Relaxed structures from a DFT study of rutile TiO2; (001) film strained 25% of the way to the lattice of IrO2

They can include metastable forms, forms that only their symmetry keeps from distorting, and reference structures, such as a clean host or a free molecule. Many lattices were held, and may come from another functional. Learned potentials proposed many of the starting structures, and made any amorphous part.

A crystal, started in the rutile structure (TiO2), relaxed in PBEsol while clamped as a (001) film:
{"group": "P4_2/mnm", "cell": {"a": 4.563, "c": 2.951}, "sites": [["O", "4g", 0.1958, 0.8042, 0], ["Ti", "2b", 0, 0, 0.5]]}

A crystal, started in the rutile structure (TiO2), relaxed in r2SCAN+rVV10 while clamped as a (001) film:
{"group": "P4_2/mnm", "cell": {"a": 4.556, "c": 2.962}, "sites": [["O", "4g", 0.1958, 0.8042, 0], ["Ti", "2b", 0, 0, 0.5]]}

A crystal, started in the rutile structure (TiO2), relaxed in LDA while clamped as a (001) film:
{"group": "P4_2/mnm", "cell": {"a": 4.524, "c": 2.931}, "sites": [["O", "4g", 0.1962, 0.8038, 0], ["Ti", "2b", 0, 0, 0.5]]}
